Relaxed surfaces of MgGaPt2 (I4/mmm)

Miller indices refer to the conventional cell with roughly a = 4.1 Å, c = 7.0 Å. A slab's termination, or an adsorbate's site, needn't be the most stable one. Unless it was free, the lattice is the bulk crystal's, which may come from another functional.

A (112) slab (4 Ga, 4 Mg and 8 Pt atoms), relaxed in RPBE:
16
Lattice="4.7113 0 0 0 5.8324 0 0 0 21.1912" pbc="T T F"
Mg 2.167 2.916 6.93
Ga 2.153 0 7.137
Pt 4.527 1.429 7.289
Pt 4.527 4.403 7.289
Pt 2.376 1.462 9.438
Ga 0.071 2.916 9.412
Pt 2.376 4.37 9.438
Mg 0.026 0 9.515
Mg 2.881 2.916 11.676
Ga 2.836 0 11.779
Pt 0.53 1.454 11.753
Pt 0.53 4.379 11.753
Pt 3.09 1.487 13.902
Pt 3.09 4.345 13.902
Ga 0.753 2.916 14.055
Mg 0.739 0 14.261
